Relaxed structures: CaRu2C2

One point defect at a time was put into CaRu2C2: Ca vacancy; Ca-on-Ru antisite. The perfect cell has 25 atoms. Its lattice was held, and the atoms relaxed.

CaRu2C2 (I4/mmm), relaxed in PBEsol:
{"group": "I4/mmm", "cell": {"a": 3.768, "c": 9.8}, "sites": [["C", "4e", 0, 0, 0.3308], ["Ca", "2a", 0, 0, 0], ["Ru", "4d", 0, 0.5, 0.25]]}

CaRu2C2 (I4/mmm), relaxed in r2SCAN+D3(BJ):
{"group": "I4/mmm", "cell": {"a": 3.777, "c": 9.804}, "sites": [["C", "4e", 0, 0, 0.3308], ["Ca", "2a", 0, 0, 0], ["Ru", "4d", 0, 0.5, 0.25]]}

A neutral Ca vacancy in CaRu2C2 (I4/mmm), 25-atom cell, relaxed in r2SCAN:
{"group": "I4/m", "cell": {"a": 8.473, "c": 9.919}, "sites": [["C", "4e", 0, 0, 0.3308], ["C", "16i", 0.1011, 0.2994, 0.175], ["Ca", "8h", 0.1324, 0.3103, 0.5], ["Ru", "4d", 0, 0.5, 0.25], ["Ru", "16i", 0.099, 0.8003, 0.2544]]}

A neutral Ca vacancy in CaRu2C2 (I4/mmm), 25-atom cell, relaxed in PBEsol:
{"group": "I4/m", "cell": {"a": 8.425, "c": 9.8}, "sites": [["C", "4e", 0, 0, 0.3315], ["C", "16i", 0.1014, 0.2998, 0.1732], ["Ca", "8h", 0.125, 0.3072, 0.5], ["Ru", "4d", 0, 0.5, 0.25], ["Ru", "16i", 0.099, 0.8003, 0.253]]}

A neutral Ca vacancy in CaRu2C2 (I4/mmm), 25-atom cell, relaxed in r2SCAN+D3(BJ):
{"group": "I4/m", "cell": {"a": 8.447, "c": 9.804}, "sites": [["C", "4e", 0, 0, 0.331], ["C", "16i", 0.1018, 0.3001, 0.1731], ["Ca", "8h", 0.1266, 0.3077, 0.5], ["Ru", "4d", 0, 0.5, 0.25], ["Ru", "16i", 0.099, 0.8003, 0.2527]]}

A neutral Ca-on-Ru antisite in CaRu2C2 (I4/mmm), 25-atom cell, relaxed in r2SCAN:
25
Lattice="-5.6837 -1.8946 -4.9595 1.8946 -5.6837 4.9595 -1.8946 5.6837 4.9595" pbc="T T T"
Ca -5.676 -1.893 -4.848
Ru -3.664 -1.977 -2.497
Ru -5.657 -0.041 -2.257
C -5.548 -1.873 -1.434
Ca -3.684 -4.229 0.066
Ca -3.775 -1.014 0.15
Ca -3.808 1.879 0.688
C -6.057 1.924 1.639
C -1.502 1.896 1.571
C -1.846 -5.616 1.698
C -1.89 -1.931 1.849
Ru -5.706 0.045 2.435
Ru -1.999 0.064 2.393
Ru -1.941 -3.775 2.692
Ru -3.88 -1.997 2.707
C -3.838 0.122 2.662
Ru -0.033 -1.845 2.752
C -3.818 3.775 3.433
C -0.064 -3.761 3.546
C -3.768 -3.866 3.576
Ca -1.882 -0.813 5.007
Ca -2.02 2.415 5.062
C -0.077 -0.057 6.874
Ru -0.188 -1.99 7.437
Ru -1.94 0.065 7.712

A neutral Ca-on-Ru antisite in CaRu2C2 (I4/mmm), 25-atom cell, relaxed in PBEsol:
25
Lattice="-5.6517 -1.8839 -4.8999 1.8839 -5.6517 4.8999 -1.8839 5.6517 4.8999" pbc="T T T"
Ca -5.637 -1.875 -4.798
Ru -3.663 -1.973 -2.477
Ru -5.613 -0.049 -2.219
C -5.541 -1.88 -1.417
Ca -3.687 -4.155 0.082
Ca -3.743 -0.951 0.119
Ca -3.781 1.886 0.727
C -6.027 1.896 1.587
C -1.507 1.894 1.56
C -1.861 -5.592 1.707
C -1.896 -1.94 1.813
Ru -5.678 0.049 2.411
Ru -1.959 0.071 2.368
Ru -1.925 -3.765 2.707
Ru -3.828 -1.955 2.656
Ru -0.045 -1.844 2.708
C -3.806 0.119 2.682
C -3.787 3.736 3.338
C -3.813 -3.823 3.534
C -0.035 -3.754 3.526
Ca -1.896 -0.846 4.944
Ca -2.055 2.356 5.003
C -0.059 -0.04 6.728
Ru -0.097 -1.963 7.365
Ru -1.905 0.044 7.6

A neutral Ca-on-Ru antisite in CaRu2C2 (I4/mmm), 25-atom cell, relaxed in r2SCAN+D3(BJ):
25
Lattice="-5.6661 -1.8887 -4.902 1.8887 -5.6661 4.902 -1.8887 5.6661 4.902" pbc="T T T"
Ca -5.653 -1.894 -4.796
Ru -3.651 -1.975 -2.473
Ru -5.636 -0.042 -2.236
C -5.547 -1.864 -1.415
Ca -3.638 -4.188 0.06
Ca -3.765 -0.984 0.14
Ca -3.798 1.878 0.691
C -1.498 1.896 1.537
C -6.04 1.911 1.612
C -1.843 -5.593 1.67
C -1.89 -1.932 1.819
Ru -5.691 0.046 2.414
Ru -1.987 0.071 2.362
Ru -1.934 -3.764 2.683
Ru -3.862 -1.984 2.67
Ru -0.036 -1.839 2.724
C -3.824 0.123 2.658
C -3.803 3.753 3.397
C -3.782 -3.851 3.548
C -0.053 -3.752 3.525
Ca -1.902 -0.833 4.943
Ca -2.026 2.375 5.004
C -0.078 -0.053 6.77
Ru -0.169 -1.983 7.35
Ru -1.928 0.06 7.622
